Relaxed structures: Fm-3m Al(110) on Pm-3m NdCd(110)

11 cells of Al(110) on 6 of NdCd(110), with [3-3-2] along [1-12]; the film is strained by +0.4% and +0.4% in the plane and −0.1% along its normal. The learned potential PET-MAD placed the film on the substrate, for up to three pairs of terminations. DFT then relaxed up to 6 Å on each side of the interface, with the rest of the substrate held and the rest of the film rigid, and the same atoms of each slab alone.

The interface (Al99Cd30Nd30), relaxed in r2SCAN+rVV10:
159
Lattice="7.6454 5.4061 0 -7.6454 10.8122 0 0 0 38.4" pbc="T T F"
Nd -0.003 5.405 6.8
Nd 3.82 5.405 6.8
Nd 7.643 5.405 6.8
Nd -3.825 10.811 6.8
Nd -0.002 10.811 6.8
Nd 3.82 10.811 6.8
Cd -1.91 2.705 7.101
Cd 1.913 2.705 7.101
Cd -5.733 8.111 7.101
Cd -1.91 8.111 7.101
Cd 1.913 8.111 7.101
Cd -1.91 13.517 7.101
Cd -1.906 5.41 9.49
Cd 1.917 5.41 9.49
Cd 5.739 5.41 9.49
Cd -5.729 10.816 9.49
Cd -1.906 10.816 9.49
Cd 1.917 10.816 9.49
Nd -0.007 2.701 9.805
Nd 3.816 2.701 9.805
Nd -3.829 8.107 9.805
Nd -0.007 8.107 9.805
Nd 3.816 8.107 9.805
Nd -0.007 13.513 9.805
Nd 0 0 12.516
Cd -1.911 2.703 12.516
Cd 1.911 2.703 12.516
Nd -3.823 5.406 12.516
Nd 0 5.406 12.516
Nd 3.823 5.406 12.516
Cd -5.734 8.109 12.516
Cd -1.911 8.109 12.516
Cd 1.911 8.109 12.516
Nd -3.823 10.812 12.516
Nd 0 10.812 12.516
Cd -1.911 13.515 12.516
Nd 3.764 2.782 15.117
Nd -3.768 8.067 15.116
Cd -5.864 10.843 15.079
Cd -1.791 10.825 15.084
Nd -0.003 13.535 15.244
Nd -0.04 2.688 15.337
Cd -1.922 5.416 15.305
Cd 1.903 5.415 15.302
Cd 5.793 5.399 15.317
Nd 3.789 8.111 15.333
Nd 0.023 8.16 15.337
Cd 1.847 10.861 15.312
Nd -3.837 10.843 17.482
Cd -5.479 8.01 17.748
Cd -2.172 13.68 17.749
Cd 2.193 2.862 17.892
Cd -2.2 8.016 17.888
Nd 0.013 5.448 18.074
Cd -1.641 2.806 18.239
Nd 4.171 5.697 18.243
Nd -7.29 10.56 18.162
Nd 3.474 10.594 18.235
Nd -0.357 11.129 18.162
Cd 1.628 8.095 18.252
Al -3.061 12.158 20.144
Al 0.736 3.252 20.235
Al -0.747 7.646 20.231
Al -4.604 9.547 20.15
Al 3.82 8.15 20.331
Al 1.733 12.485 20.299
Al -1.746 14.626 20.3
Al -2.158 5.118 20.39
Al 2.159 5.77 20.402
Al 6.818 6.414 20.454
Al 0.82 9.888 20.463
Al -2.002 9.863 21.263
Al -5.659 11.844 21.276
Al 3.388 3.446 21.513
Al -3.399 7.445 21.506
Al -0.656 12.269 21.541
Al 0.64 14.842 21.544
Al 4.619 5.893 21.718
Al 3.021 10.407 21.717
Al -0.005 5.449 21.818
Al -1.461 3.024 21.93
Al 1.447 7.866 21.932
Al -4.507 9.665 22.942
Al -3.152 12.039 22.94
Al -0.381 0.739 23.126
Al 1.052 3.162 23.069
Al -1.069 7.735 23.066
Al 0.366 10.156 23.128
Al 1.757 12.601 23.052
Al -1.772 14.51 23.053
Al -2.399 5.295 23.183
Al 2.388 5.601 23.186
Al 3.815 8.15 23.202
Al 3.474 3.41 24.473
Al 4.86 5.904 24.542
Al -3.49 7.484 24.473
Al -2.114 9.894 24.455
Al 2.771 10.398 24.541
Al -5.547 11.813 24.454
Al -0.715 12.34 24.471
Al 0.699 14.772 24.471
Al -1.393 2.982 24.595
Al -0.007 5.448 24.576
Al 1.377 7.913 24.595
Al -0.356 0.778 25.932
Al 1.034 3.236 25.932
Al -2.441 5.202 25.932
Al 2.424 5.693 25.932
Al -1.051 7.659 25.932
Al 3.814 8.15 25.932
Al -4.526 9.625 25.932
Al 0.339 10.116 25.932
Al -3.136 12.082 25.932
Al 1.729 12.574 25.932
Al -1.746 14.539 25.932
Al -1.399 2.989 27.366
Al 3.467 3.481 27.366
Al -0.009 5.447 27.366
Al 4.857 5.938 27.366
Al -3.484 7.412 27.366
Al 1.381 7.904 27.366
Al -2.094 9.87 27.366
Al 2.772 10.361 27.366
Al -5.569 11.836 27.366
Al -0.704 12.327 27.366
Al 0.686 14.784 27.366
Al -0.355 0.777 28.733
Al 1.035 3.235 28.733
Al -2.44 5.201 28.733
Al 2.425 5.692 28.733
Al -1.05 7.658 28.733
Al 3.815 8.149 28.733
Al -4.525 9.624 28.733
Al 0.34 10.115 28.733
Al -3.135 12.081 28.733
Al 1.73 12.572 28.733
Al -1.745 14.538 28.733
Al -1.401 2.982 30.199
Al 3.464 3.473 30.199
Al -0.011 5.439 30.199
Al 4.854 5.931 30.199
Al -3.486 7.405 30.199
Al 1.379 7.896 30.199
Al -2.096 9.862 30.199
Al 2.769 10.354 30.199
Al -5.572 11.828 30.199
Al -0.706 12.32 30.199
Al 0.684 14.777 30.199
Al -0.359 0.77 31.506
Al 1.031 3.227 31.506
Al -2.445 5.193 31.506
Al 2.421 5.685 31.506
Al -1.055 7.651 31.506
Al 3.811 8.142 31.506
Al -4.53 9.616 31.506
Al 0.336 10.108 31.506
Al -3.14 12.074 31.506
Al 1.726 12.565 31.506
Al -1.75 14.531 31.506

The strained slab of Fm-3m Al(110) alone (Al99), relaxed in r2SCAN+rVV10:
99
Lattice="7.6454 5.4061 0 -7.6454 10.8122 0 0 0 25.6" pbc="T T F"
Al -0.356 0.782 7.147
Al 1.034 3.24 7.147
Al -2.441 5.206 7.147
Al 2.424 5.697 7.147
Al -1.051 7.663 7.147
Al 3.814 8.154 7.147
Al -4.526 9.629 7.147
Al 0.339 10.12 7.147
Al -3.136 12.086 7.147
Al 1.729 12.578 7.147
Al -1.746 14.543 7.147
Al -1.398 2.994 8.501
Al 3.467 3.486 8.501
Al -0.008 5.452 8.501
Al 4.857 5.943 8.501
Al -3.483 7.417 8.501
Al 1.382 7.909 8.501
Al -2.093 9.875 8.501
Al 2.772 10.366 8.501
Al -5.569 11.841 8.501
Al -0.703 12.332 8.501
Al 0.687 14.789 8.501
Al -0.356 0.783 9.942
Al 1.035 3.241 9.942
Al -2.441 5.206 9.942
Al 2.425 5.698 9.942
Al -1.051 7.664 9.942
Al 3.815 8.155 9.942
Al -4.526 9.63 9.942
Al 0.339 10.121 9.942
Al -3.136 12.087 9.942
Al 1.73 12.579 9.942
Al -1.746 14.544 9.942
Al -1.398 2.995 11.361
Al 3.467 3.486 11.361
Al -0.008 5.452 11.361
Al 4.857 5.944 11.361
Al -3.483 7.418 11.361
Al 1.382 7.91 11.361
Al -2.093 9.876 11.361
Al 2.772 10.367 11.361
Al -5.568 11.841 11.361
Al -0.703 12.333 11.361
Al 0.687 14.79 11.361
Al -0.355 0.784 12.795
Al 1.035 3.241 12.795
Al -2.44 5.207 12.795
Al 2.425 5.699 12.795
Al -1.05 7.664 12.795
Al 3.815 8.156 12.795
Al -4.525 9.63 12.795
Al 0.34 10.122 12.795
Al -3.135 12.088 12.795
Al 1.73 12.579 12.795
Al -1.745 14.545 12.795
Al -1.398 2.995 14.229
Al 3.467 3.486 14.229
Al -0.008 5.452 14.229
Al 4.857 5.944 14.229
Al -3.483 7.418 14.229
Al 1.382 7.909 14.229
Al -2.093 9.875 14.229
Al 2.772 10.367 14.229
Al -5.568 11.841 14.229
Al -0.703 12.333 14.229
Al 0.687 14.79 14.229
Al -0.354 0.783 15.596
Al 1.036 3.24 15.596
Al -2.439 5.206 15.596
Al 2.426 5.698 15.596
Al -1.049 7.663 15.596
Al 3.816 8.155 15.596
Al -4.525 9.629 15.596
Al 0.341 10.121 15.596
Al -3.134 12.087 15.596
Al 1.731 12.578 15.596
Al -1.744 14.544 15.596
Al -1.401 2.987 17.062
Al 3.464 3.479 17.062
Al -0.011 5.445 17.062
Al 4.854 5.936 17.062
Al -3.486 7.411 17.062
Al 1.379 7.902 17.062
Al -2.096 9.868 17.062
Al 2.769 10.359 17.062
Al -5.571 11.834 17.062
Al -0.706 12.325 17.062
Al 0.684 14.783 17.062
Al -0.359 0.776 18.369
Al 1.031 3.233 18.369
Al -2.444 5.199 18.369
Al 2.421 5.69 18.369
Al -1.054 7.656 18.369
Al 3.811 8.148 18.369
Al -4.529 9.622 18.369
Al 0.336 10.113 18.369
Al -3.139 12.079 18.369
Al 1.726 12.571 18.369
Al -1.749 14.537 18.369
